Relaxed surfaces of Ca4SiS2 (Cmcm)

Miller indices refer to the conventional cell with roughly a = 4.1 Å, b = 13.3 Å, c = 13.5 Å. A slab's termination, or an adsorbate's site, needn't be the most stable one. Unless it was free, the lattice is the bulk crystal's, which may come from another functional.

A (011) slab (24 Ca, 12 S and 6 Si atoms), relaxed in r2SCAN:
42
Lattice="4.1589 0 0 0 18.858 0 0 0 29.7786" pbc="T T F"
Ca 0 1.984 7.768
S 0 18.244 8.467
Ca 0 5.588 8.702
Si 2.079 3.412 9.14
S 2.079 7.425 9.375
Ca 0 15.769 9.421
Ca 2.079 18.804 10.23
Ca 0 9.123 10.345
S 2.079 11.048 10.768
Ca 0 3.059 11.27
Si 2.079 15.211 11.387
Ca 0 12.908 11.487
Ca 2.079 6.432 12.036
S 0 0.444 12.216
Ca 0 16.591 12.89
S 2.079 3.818 13.103
Ca 2.079 10.17 13.332
Si 0 7.91 13.459
Ca 2.079 1.253 14.074
S 0 12.058 14.2
Ca 0 4.464 14.889
Ca 2.079 13.893 14.889
S 0 15.728 15.579
Ca 2.079 7.675 15.704
Si 0 1.018 16.32
Ca 2.079 17.616 16.446
S 2.079 5.111 16.676
Ca 0 11.196 16.889
S 0 8.484 17.563
Ca 2.079 2.496 17.743
Ca 0 14.878 18.291
Si 2.079 12.575 18.392
Ca 0 5.869 18.508
S 2.079 16.738 19.01
Ca 0 18.663 19.434
Ca 2.079 8.982 19.548
S 2.079 1.503 20.403
Ca 0 12.017 20.357
Si 2.079 5.517 20.638
Ca 0 3.34 21.076
S 0 9.542 21.311
Ca 0 6.944 22.011

A (130) slab (32 Ca, 16 S and 8 Si atoms), relaxed in r2SCAN:
56
Lattice="9.0875 0 0 0 13.4521 0 0 0 26.5226" pbc="T T F"
Ca 5.008 10.089 7.421
Si 2.22 10.089 7.819
S 5.993 7.755 8.447
S 5.993 12.423 8.447
Ca 8.839 8.391 8.462
Ca 8.839 11.788 8.462
Ca 3.23 7.045 8.733
Ca 3.23 13.133 8.733
S 0.59 0.889 9.034
S 0.59 5.837 9.034
Ca 6.858 1.424 9.306
Ca 6.858 5.302 9.306
Ca 1.81 3.363 9.721
Si 4.758 3.363 9.689
Ca 2.252 10.089 10.715
Si 8.469 10.089 10.87
Ca 6.006 8.412 11.321
Ca 6.006 11.766 11.321
S 3.208 7.595 11.491
S 3.208 12.583 11.491
Ca 0.543 0.082 11.772
Ca 0.543 6.644 11.772
S 6.898 0.794 12.053
S 6.898 5.933 12.053
Ca 4.116 1.631 12.17
Ca 4.116 5.095 12.17
Si 1.682 3.363 12.662
Ca 7.833 3.363 12.772
Ca 8.532 10.089 13.751
Si 5.595 10.089 13.861
Ca 3.161 8.357 14.353
Ca 3.161 11.821 14.353
S 0.38 7.52 14.47
S 0.38 12.659 14.47
Ca 6.735 6.809 14.751
Ca 6.735 13.37 14.751
S 4.07 0.869 15.031
S 4.07 5.857 15.031
Ca 1.271 1.686 15.202
Ca 1.271 5.04 15.202
Si 7.896 3.363 15.653
Ca 5.026 3.363 15.808
Si 2.519 10.089 16.833
Ca 5.468 10.089 16.802
Ca 0.419 8.15 17.216
Ca 0.419 12.028 17.216
S 6.687 7.615 17.489
S 6.687 12.563 17.489
Ca 4.048 0.319 17.79
Ca 4.048 6.407 17.79
S 1.285 1.029 18.076
Ca 7.526 1.664 18.061
Ca 7.526 5.062 18.061
S 1.285 5.697 18.076
Si 5.058 3.363 18.704
Ca 2.27 3.363 19.101

A (023) slab (48 Ca, 24 S and 12 Si atoms), relaxed in r2SCAN:
84
Lattice="8.3178 0 0 2.0794 23.9573 0 0 0 26.1513" pbc="T T F"
Ca 4.057 23.636 7.867
Ca 8.42 23.636 7.865
Ca 2.08 19.594 8.101
Ca 4.162 3.284 8.182
Ca 8.316 3.273 8.166
Ca 4.158 7.026 8.639
Ca 8.319 7.023 8.639
S 6.239 8.949 9.044
S 2.079 8.953 9.058
S 4.048 21.254 9.108
S 8.43 21.254 9.108
S 4.159 0.697 9.379
Si 2.08 4.874 9.387
Si 6.239 4.88 9.395
S 8.317 0.765 9.512
Ca 4.163 10.925 9.491
Ca 8.314 10.926 9.49
S 2.08 12.831 9.504
S 6.238 12.819 9.501
Ca 4.16 14.928 9.814
Ca 8.317 14.929 9.814
Si 2.081 17.245 9.839
Si 6.237 17.088 10.022
Ca 6.239 22.201 10.787
Ca 4.222 18.935 10.869
Ca 8.255 18.932 10.866
Ca 2.079 22.271 10.907
Ca 2.091 1.676 11.24
Ca 6.227 1.674 11.243
Ca 8.322 5.04 11.553
Ca 4.155 5.05 11.554
Ca 2.079 8.689 11.866
Ca 6.239 8.677 11.854
Ca 2.08 12.572 12.24
Ca 6.238 12.585 12.235
S 4.137 14.439 12.571
S 8.34 14.44 12.569
S 4.158 2.637 12.904
S 8.319 2.634 12.913
Si 4.177 10.35 13.051
Si 8.3 10.353 13.052
Ca 2.079 16.404 13.076
Ca 6.238 16.404 13.076
Si 4.177 22.455 13.099
Si 8.3 22.458 13.1
S 2.078 6.217 13.239
S 6.24 6.214 13.248
S 4.137 18.368 13.582
S 8.34 18.368 13.58
Ca 2.079 20.236 13.911
Ca 6.239 20.222 13.917
Ca 4.159 0.174 14.297
Ca 8.318 0.162 14.285
Ca 2.075 3.81 14.598
Ca 6.242 3.8 14.597
Ca 4.171 7.177 14.909
Ca 8.306 7.175 14.911
Ca 2.08 10.536 15.245
Ca 4.221 13.876 15.285
Ca 8.255 13.873 15.283
Ca 6.238 10.606 15.364
Si 6.24 15.72 16.129
Si 2.077 15.562 16.312
Ca 4.16 17.878 16.338
Ca 8.317 17.88 16.337
S 2.08 8.086 16.639
S 2.079 19.976 16.647
S 6.238 19.988 16.651
Ca 4.163 21.882 16.661
Ca 8.314 21.882 16.66
Si 4.158 3.971 16.756
Si 8.318 3.976 16.764
S 6.238 8.153 16.772
S 4.047 11.554 17.043
S 8.429 11.553 17.043
S 2.08 23.855 17.093
S 6.237 23.859 17.108
Ca 2.078 1.828 17.512
Ca 6.239 1.824 17.512
Ca 2.081 5.578 17.986
Ca 6.236 5.567 17.969
Ca 2.079 13.214 18.05
Ca 4.057 9.172 18.287
Ca 8.42 9.172 18.285

A (131) slab (32 Ca, 16 S and 8 Si atoms), relaxed in r2SCAN with the first 19 atoms held:
56
Lattice="9.0875 0 0 2.855 13.7879 0 0 0 26.6372" pbc="T T F"
Si 1.66 1.056 11.219
Ca 7.868 1.025 11.356
Ca 6.054 9.655 11.541
S 3.228 10.349 11.894
Ca 9.61 11.135 12.384
S 6.905 11.921 12.874
Ca 4.079 12.615 13.226
Ca 8.497 7.457 13.411
Si 5.617 7.426 13.549
Ca 3.199 5.607 13.731
S 9.46 4.829 13.752
Ca 6.755 3.909 13.859
Ca 1.224 2.211 13.987
S 4.05 2.989 13.965
Si 7.893 0.392 14.169
Ca 5.013 0.361 14.307
Ca 3.199 8.991 14.492
S 9.46 9.685 14.844
Ca 6.755 10.471 15.334
Ca 4.96 8.777 7.45
Si 2.158 8.903 7.748
S 6.022 6.279 7.884
Ca 8.881 6.944 7.941
Ca 3.37 5.094 8.035
S 9.594 4.311 8.097
Si 4.394 2.197 8.237
Ca 6.827 3.641 8.231
Ca 1.643 1.831 8.374
Ca 8.794 10.308 8.736
S 5.975 10.91 8.895
Ca 3.196 11.497 9.349
Ca 6.939 13.368 9.868
S 9.7 12.552 10.007
Ca 2.277 8.095 10.51
Si 8.474 8.052 10.67
Ca 6.008 6.284 10.76
Ca 9.598 4.578 10.91
S 3.191 5.509 10.883
Ca 4.089 2.906 11.046
S 6.913 3.679 11.092
S 4.086 11.244 15.875
Ca 10.385 11.968 16.161
Ca 5.662 6.763 16.416
Ca 9.556 4.873 16.525
S 6.737 4.21 16.708
Si 2.718 6.777 16.696
Ca 7.562 1.616 16.844
Ca 4.026 3.143 16.78
S 1.291 2.321 16.924
Ca 4.979 13.54 17.173
Si 7.832 13.694 17.184
Ca 9.479 8.483 17.338
S 6.724 9.117 17.865
Ca 3.856 9.426 18.049
S 10.529 10.616 18.645
Ca 7.978 11.439 18.934
